Relaxed surfaces of Er2Ir2Al (Immm)

Miller indices refer to the conventional cell with roughly a = 4.1 Å, b = 5.8 Å, c = 8.4 Å. A slab's termination, or an adsorbate's site, needn't be the most stable one. Unless it was free, the lattice is the bulk crystal's, which may come from another functional.

A (001) slab with H added as an adsorbate (Al4Er8HIr8), relaxed in r2SCAN with the first 10 atoms held:
21
Lattice="4.0599 5.7815 0 -4.0599 5.7815 0 0 0 22.751" pbc="T T F"
Er 0 0 6.587
Er 0 5.781 6.587
Al 0 2.891 7.868
Al 0 8.672 7.868
Ir -2.03 4.382 8.042
Ir 2.03 4.382 8.042
Ir -2.03 7.181 8.042
Ir 2.03 7.181 8.042
Er 0 0 9.769
Er 0 5.781 9.769
Er -1.991 8.673 10.516
Er 1.992 8.673 10.517
Ir 0.001 1.457 12.12
Ir 0.001 4.327 12.123
Ir 0 7.303 12.254
Ir 0 10.043 12.257
Al -2.03 5.782 12.396
Al 2.031 5.783 12.396
Er -1.758 2.891 13.751
Er 1.761 2.892 13.751
H 0.001 2.892 15.113

A (001) slab with H added as an adsorbate (Al4Er8HIr8), relaxed in r2SCAN with the first 10 atoms held:
21
Lattice="4.0599 5.7815 0 -4.0599 5.7815 0 0 0 22.751" pbc="T T F"
Er 0 0 6.587
Er 0 5.781 6.587
Al 0 2.891 7.868
Al 0 8.672 7.868
Ir -2.03 4.382 8.042
Ir 2.03 4.382 8.042
Ir -2.03 7.181 8.042
Ir 2.03 7.181 8.042
Er 0 0 9.769
Er 0 5.781 9.769
Er -1.986 2.887 10.505
Er 1.986 2.887 10.505
Ir 0 1.373 12.224
Ir 0 7.221 12.189
Ir 0 10.001 12.203
Ir 0 4.218 12.376
Al -2.022 5.706 12.375
Al 2.022 5.706 12.375
Er -2.018 8.588 13.698
Er 2.018 8.588 13.698
H 0 4.022 14.118

A (001) slab with H added as an adsorbate (Al4Er8HIr8), relaxed in r2SCAN with the first 10 atoms held:
21
Lattice="4.0599 5.7815 0 -4.0599 5.7815 0 0 0 22.751" pbc="T T F"
Er 0 0 6.587
Er 0 5.781 6.587
Al 0 2.891 7.868
Al 0 8.672 7.868
Ir -2.03 4.382 8.042
Ir 2.03 4.382 8.042
Ir -2.03 7.181 8.042
Ir 2.03 7.181 8.042
Er 0 0 9.769
Er 0 5.781 9.769
Er -2.03 2.891 10.489
Er 2.03 2.89 10.527
Ir -0.063 1.485 12.191
Ir -0.062 4.297 12.191
Ir 0.063 7.267 12.191
Ir 0.062 10.078 12.191
Al 2.03 5.722 12.381
Al -2.03 5.842 12.381
Er -2.03 2.892 13.699
Er 2.03 2.891 13.736
H 2.03 2.893 15.744

A (001) slab with CH3 added as an adsorbate (Al4CEr8H3Ir8), relaxed in r2SCAN with the first 10 atoms held:
24
Lattice="4.0599 5.7815 0 -4.0599 5.7815 0 0 0 22.751" pbc="T T F"
Er 0 0 6.587
Er 0 5.781 6.587
Al 0 2.891 7.868
Al 0 8.672 7.868
Ir -2.03 4.382 8.042
Ir 2.03 4.382 8.042
Ir -2.03 7.181 8.042
Ir 2.03 7.181 8.042
Er 0 0 9.769
Er 0 5.781 9.769
Er -1.993 8.672 10.52
Er 1.992 8.672 10.518
Ir -0.004 1.453 12.115
Ir -0.005 4.33 12.116
Ir 0.002 7.307 12.255
Ir 0.003 10.036 12.254
Al -2.032 5.786 12.402
Al 2.029 5.778 12.4
Er -1.758 2.891 13.759
Er 1.724 2.894 13.759
C -0.074 2.889 15.617
H -0.636 1.988 15.928
H -0.664 3.761 15.958
H 0.77 2.892 16.327

A (001) slab with CH3 added as an adsorbate (Al4CEr8H3Ir8), relaxed in r2SCAN with the first 10 atoms held:
24
Lattice="4.0599 5.7815 0 -4.0599 5.7815 0 0 0 22.751" pbc="T T F"
Er 0 0 6.587
Er 0 5.781 6.587
Al 0 2.891 7.868
Al 0 8.672 7.868
Ir -2.03 4.382 8.042
Ir 2.03 4.382 8.042
Ir -2.03 7.181 8.042
Ir 2.03 7.181 8.042
Er 0 0 9.769
Er 0 5.781 9.769
Er -2.03 2.893 10.533
Er 2.031 2.892 10.486
Ir 0.066 1.484 12.186
Ir 0.064 4.299 12.192
Ir -0.062 7.267 12.186
Ir -0.06 10.079 12.19
Al -2.028 5.725 12.385
Al 2.032 5.84 12.386
Er 2.028 2.89 13.688
Er -2.021 2.882 13.76
C -1.952 2.839 16.11
H -1.022 3.237 16.538
H 2.003 7.602 16.507
H 1.301 9.212 16.563
